Relaxed crystal structures

Y2O2Te (P-3m1), relaxed in r2SCAN:
{"group": "P-3m1", "cell": {"a": 3.906, "c": 7.197}, "sites": [["Y", "2d", "1/3", "2/3", 0.3056], ["Te", "1a", 0, 0, 0], ["O", "2d", "1/3", "2/3", 0.6189]]}
